Relaxed point defects in SiB3 (Imma)

Each is one defect in a periodic cell, named by the atoms that it adds and removes. Nearby atoms may have rearranged, and its site needn't be the most stable one. Unless it was free, the lattice is the bulk crystal's, which may come from another functional.

As in place of one Si atom (AsB96Si31, charge +1), loosely relaxed in r2SCAN:
128
Lattice="8.3634 0 6.2053 -8.3634 0 6.2053 0 -12.5546 0" pbc="T T T"
Si 0.009 -10.61 0.011
Si -0.003 -8.223 0.011
B -0.004 -11.617 1.707
B -0.004 -7.215 1.707
B 0.004 -5.41 1.679
B 0.001 -0.868 1.679
B -1.465 -12.535 2.136
B 1.465 -12.533 2.136
B -1.464 -6.296 2.134
B 1.465 -6.301 2.137
Si -1.927 -3.137 2.708
Si 1.932 -3.14 2.707
B 0.901 -11.166 3.123
B -0.938 -11.14 3.117
B -0.94 -7.692 3.115
B 0.897 -7.666 3.125
B -0.924 -4.864 3.081
B 0.93 -4.865 3.084
Si -4.187 -4.333 3.115
Si 4.192 -4.332 3.115
Si -4.197 -1.945 3.115
Si 4.181 -1.946 3.116
B -0.925 -1.414 3.083
B 0.929 -1.413 3.082
Si -1.936 -9.416 3.508
As 1.971 -9.413 3.491
B -1.468 -6.252 4.06
B 1.462 -6.257 4.068
B -1.465 -0.023 4.063
B 1.464 -0.023 4.066
B -0.007 -11.688 4.525
B -0.012 -7.144 4.525
B -0.002 -5.342 4.49
B 0.001 -0.936 4.49
B -4.18 -11.685 4.781
B 4.194 -11.69 4.785
B -4.185 -7.147 4.781
B 4.189 -7.143 4.785
B -4.187 -5.342 4.812
B 4.182 -5.34 4.812
B -4.185 -0.936 4.812
B 4.184 -0.938 4.813
B -5.647 -6.259 5.241
B -2.723 -6.254 5.233
B 2.72 -6.257 5.235
B 5.647 -6.253 5.243
B -5.645 -0.017 5.238
B -2.72 -0.026 5.235
B 2.722 -0.019 5.234
B 5.65 -0.027 5.246
Si -6.11 -9.415 5.814
Si -2.258 -9.416 5.791
Si 2.246 -9.418 5.843
Si 6.114 -9.417 5.816
B -5.108 -11.14 6.185
B -3.249 -11.145 6.182
B 3.259 -11.143 6.175
B 5.117 -11.144 6.19
Si -0.017 -10.616 6.217
Si -0.028 -8.218 6.217
B -5.11 -7.693 6.187
B -3.251 -7.687 6.18
B 3.256 -7.691 6.177
B 5.114 -7.689 6.188
B -5.112 -4.865 6.221
B -3.256 -4.861 6.215
B 3.253 -4.865 6.218
B 5.108 -4.862 6.22
Si 0.004 -4.332 6.187
Si -0.007 -1.946 6.186
B -5.113 -1.413 6.219
B -3.257 -1.416 6.217
B 3.252 -1.415 6.216
B 5.107 -1.415 6.223
Si -6.113 -3.138 6.596
Si -2.255 -3.14 6.606
Si 2.252 -3.138 6.6
Si 6.11 -3.14 6.597
B -5.643 -12.53 7.169
B -2.718 -12.54 7.162
B 2.716 -12.532 7.16
B 5.642 -12.537 7.171
B -5.642 -6.301 7.171
B -2.716 -6.294 7.16
B 2.717 -6.299 7.162
B 5.643 -6.298 7.168
B -4.177 -11.623 7.584
B 4.178 -11.617 7.589
B -4.175 -7.21 7.584
B 4.179 -7.215 7.589
B -4.18 -5.405 7.622
B 4.179 -5.409 7.622
B -4.183 -0.873 7.622
B 4.176 -0.869 7.622
B -0.004 -11.621 7.916
B -0.002 -7.212 7.916
B 0.002 -5.406 7.883
B -0.002 -0.872 7.883
B -1.465 -12.538 8.339
B 1.46 -12.534 8.335
B -1.464 -6.292 8.337
B 1.462 -6.301 8.337
Si -1.926 -3.138 8.895
Si 1.927 -3.14 8.899
B -0.931 -11.154 9.323
B 0.929 -11.141 9.319
Si -4.088 -10.648 9.29
Si 4.18 -10.613 9.287
Si -4.099 -8.185 9.289
Si 4.169 -8.22 9.287
B -0.932 -7.68 9.32
B 0.928 -7.691 9.321
B -0.926 -4.862 9.287
B 0.929 -4.865 9.288
B -0.928 -1.417 9.289
B 0.928 -1.413 9.285
Si -1.905 -9.415 9.725
Si 1.928 -9.417 9.698
B 1.461 -6.26 10.27
B -1.463 -6.249 10.273
B -1.461 -0.027 10.275
B 1.463 -0.02 10.268
B 0 -11.687 10.726
B -0.004 -7.146 10.726
B 0.001 -5.34 10.694
B 0.003 -0.939 10.694
Si 0.008 -4.333 12.392
Si -0.002 -1.944 12.392

As in place of one Si atom (AsB96Si31, charge -1), loosely relaxed in r2SCAN:
128
Lattice="8.3634 0 6.2053 -8.3634 0 6.2053 0 -12.5546 0" pbc="T T T"
B 0.073 -11.62 1.701
B -0.052 -7.236 1.684
B -0.041 -5.421 1.663
B 0.05 -0.861 1.663
B -1.416 -12.517 2.107
B 1.525 -12.534 2.131
B -1.512 -6.304 2.12
B 1.422 -6.308 2.113
Si 1.934 -3.151 2.685
Si -1.93 -3.123 2.681
B -0.885 -11.133 3.098
B 0.971 -11.143 3.117
Si -4.134 -10.615 3.082
Si 4.143 -8.207 3.083
B -0.959 -7.68 3.114
B 0.89 -7.689 3.101
B -0.971 -4.865 3.064
B 0.887 -4.862 3.057
Si -4.19 -4.332 3.115
Si 4.171 -4.318 3.105
Si -4.166 -1.952 3.106
Si 4.195 -1.937 3.118
B -0.885 -1.409 3.056
B 0.975 -1.411 3.071
Si -1.925 -9.416 3.485
Si 1.934 -9.406 3.49
B 1.413 -6.233 4.04
B -1.41 -0.033 4.038
B -1.495 -6.249 4.06
B 1.499 -0.024 4.062
B 0.033 -11.687 4.51
B -0.029 -7.135 4.511
B -0.039 -5.328 4.473
B 0.04 -0.94 4.474
B -4.071 -11.732 4.761
B 4.199 -11.668 4.781
B -4.2 -7.157 4.78
B 4.069 -7.086 4.757
B -4.201 -5.353 4.812
B 4.123 -5.302 4.807
B -4.119 -0.965 4.809
B 4.204 -0.915 4.814
B -5.668 -6.274 5.246
B -2.74 -6.264 5.237
B 5.568 -6.252 5.226
B 2.639 -6.187 5.227
B -2.638 -0.074 5.228
B -5.564 -0.021 5.23
B 2.742 -0.008 5.24
B 5.669 -12.544 5.252
Si -5.918 -9.527 5.812
Si -2.226 -9.423 5.793
Si 2.231 -9.4 5.796
Si 5.934 -9.289 5.856
B -4.925 -11.151 6.148
B 4.917 -7.676 6.14
B -3.142 -11.197 6.172
B 3.269 -11.125 6.183
B 5.12 -11.095 6.191
Si 0.016 -10.605 6.217
As -8.007 -10.509 6.233
Si 7.965 -8.279 6.231
Si -0.009 -8.214 6.215
B -5.126 -7.716 6.193
B -3.269 -7.701 6.182
B 3.139 -7.618 6.169
B -5.126 -4.876 6.216
B -3.267 -4.874 6.219
B 5.07 -4.851 6.211
B 3.201 -4.821 6.219
Si -0.001 -4.329 6.186
Si -8.331 -1.951 6.184
Si 0.002 -1.935 6.189
B -5.064 -1.419 6.214
B -3.195 -1.443 6.221
B 3.271 -1.395 6.221
B 5.129 -1.392 6.218
Si -2.233 -3.165 6.619
Si -6.104 -3.138 6.59
Si 2.239 -3.102 6.618
Si 6.109 -3.131 6.587
B -5.57 -12.525 7.148
B 5.575 -6.303 7.144
B 2.737 -12.519 7.165
B 5.669 -12.507 7.157
B -5.667 -6.312 7.161
B -2.734 -6.305 7.162
B 2.652 -6.25 7.171
B -2.649 -0.013 7.174
B -4.097 -11.636 7.582
B 4.196 -11.608 7.588
B -4.193 -7.217 7.587
B 4.098 -7.183 7.575
B -4.196 -5.416 7.619
B 4.137 -5.383 7.614
B -4.131 -0.883 7.617
B 4.201 -0.853 7.621
B 0.02 -11.599 7.935
B -0.018 -7.218 7.929
B -0.023 -5.406 7.896
B 0.024 -0.857 7.9
B 1.487 -12.525 8.344
B -1.484 -6.298 8.34
B -1.425 -12.528 8.373
B 1.428 -6.288 8.367
Si -1.923 -3.129 8.922
Si 1.926 -3.141 8.919
B 0.967 -11.13 9.329
Si -4.136 -10.599 9.275
Si 4.143 -8.219 9.268
B -0.959 -7.691 9.325
B -0.957 -4.868 9.299
B 0.898 -4.867 9.309
B -0.897 -1.399 9.313
B 0.96 -1.403 9.297
B -0.9 -11.116 9.362
B 0.9 -7.697 9.353
Si 1.961 -9.416 9.743
Si -1.956 -9.396 9.776
B -1.421 -12.553 10.301
B -1.508 -6.264 10.269
B 1.424 -6.269 10.293
B 1.519 -0.014 10.268
B 0.063 -11.672 10.744
B -0.038 -5.36 10.705
B 0.045 -0.918 10.712
B -0.048 -7.177 10.758
Si -0.025 -4.337 12.388

As in place of one Si atom (AsB96Si31, atomic moments summing to 0.5 μB), loosely relaxed in r2SCAN:
128
Lattice="8.3634 0 6.2053 -8.3634 0 6.2053 0 -12.5546 0" pbc="T T T"
Si -0.015 -8.224 0.027
B 0.008 -11.608 1.714
B -0.045 -7.201 1.722
B -0.02 -5.398 1.689
B 0.017 -0.856 1.684
B -1.45 -12.527 2.142
B 1.484 -12.516 2.144
B -1.497 -6.274 2.139
B 1.431 -6.301 2.155
Si -1.932 -3.119 2.697
Si 1.935 -3.135 2.711
B -0.925 -11.13 3.123
B 0.915 -11.138 3.125
Si 4.04 -8.288 3.08
B -0.994 -7.655 3.133
B 0.91 -4.855 3.093
B -0.951 -4.842 3.087
Si -4.181 -4.334 3.12
Si 4.18 -4.334 3.123
Si -4.187 -1.944 3.118
Si 4.202 -1.947 3.122
B -0.911 -1.405 3.086
B 0.945 -1.399 3.087
B 0.806 -7.654 3.157
Si -1.946 -9.407 3.511
As 1.871 -9.326 3.457
B -1.506 -6.218 4.074
B 1.424 -6.249 4.081
B -1.449 -0.017 4.065
B 1.482 -0.004 4.066
B 0.006 -11.677 4.53
B -0.067 -7.108 4.548
B -0.03 -5.318 4.499
B 0.017 -0.924 4.494
B -4.16 -11.689 4.789
B 4.228 -11.674 4.766
B 4.164 -7.169 4.765
B -4.195 -7.144 4.792
B 4.167 -5.356 4.809
B -4.201 -5.337 4.828
B -4.16 -0.942 4.823
B 4.211 -0.927 4.81
B -5.658 -6.256 5.249
B 2.701 -6.264 5.238
B 5.629 -6.269 5.23
B -2.697 -0.029 5.24
B 2.75 -0.009 5.223
B 5.68 -0.023 5.249
B -2.744 -6.246 5.256
B -5.614 -0.026 5.257
Si -6.103 -9.42 5.814
Si -2.255 -9.415 5.808
Si 2.227 -9.41 5.827
Si 6.133 -9.422 5.783
B -3.225 -11.152 6.188
B -5.078 -11.139 6.202
B 3.28 -11.134 6.157
B 5.139 -11.142 6.188
Si -8.335 -10.609 6.22
Si 0.003 -10.607 6.232
Si -0.043 -8.211 6.228
B -5.124 -7.69 6.194
B -3.271 -7.69 6.198
B 3.244 -7.693 6.178
B 5.102 -7.7 6.174
B -5.128 -4.868 6.237
B -3.273 -4.866 6.24
B 3.245 -4.87 6.216
B 5.098 -4.871 6.211
Si -0.001 -4.323 6.199
Si -8.349 -1.949 6.196
Si 0.009 -1.944 6.189
B -5.087 -1.413 6.237
B -3.228 -1.418 6.226
B 3.272 -1.408 6.209
B 5.129 -1.411 6.222
Si -6.108 -3.132 6.621
Si -2.248 -3.149 6.615
Si 2.26 -3.137 6.597
Si 6.113 -3.144 6.599
B 2.74 -12.531 7.148
B -5.611 -12.522 7.187
B -2.681 -12.542 7.168
B 5.66 -12.533 7.172
B -5.666 -6.305 7.185
B -2.738 -6.308 7.187
B 2.711 -6.302 7.166
B 5.629 -6.3 7.156
B -4.132 -11.616 7.607
B 4.194 -11.608 7.584
B -4.208 -7.228 7.611
B 4.174 -7.223 7.586
B -4.2 -5.418 7.639
B 4.173 -5.413 7.62
B -4.152 -0.868 7.632
B 4.194 -0.865 7.62
B 0.047 -11.631 7.926
B 0 -7.215 7.926
B -0.002 -5.413 7.891
B 0.032 -0.882 7.891
B 1.505 -12.553 8.34
B -1.419 -12.538 8.349
B -1.469 -6.308 8.349
B 1.461 -6.304 8.346
Si 1.945 -3.155 8.899
Si -1.921 -3.141 8.915
B -0.834 -11.156 9.344
B 0.994 -11.173 9.331
Si -3.854 -10.616 9.285
Si 4.189 -10.61 9.293
Si 4.168 -8.221 9.294
B -0.927 -7.704 9.327
B 0.928 -7.695 9.33
B -0.931 -4.873 9.294
B 0.927 -4.87 9.293
B -0.898 -1.422 9.295
B 0.965 -1.43 9.29
Si -1.811 -9.468 9.707
Si 1.946 -9.422 9.718
B -1.467 -6.268 10.273
B 1.458 -6.261 10.276
B -1.416 -0.029 10.282
B 1.511 -0.049 10.276
B 0.06 -11.71 10.739
B -0.002 -7.151 10.733
B -0.004 -5.348 10.7
B 0.04 -0.954 10.7
Si 0.005 -4.332 12.397
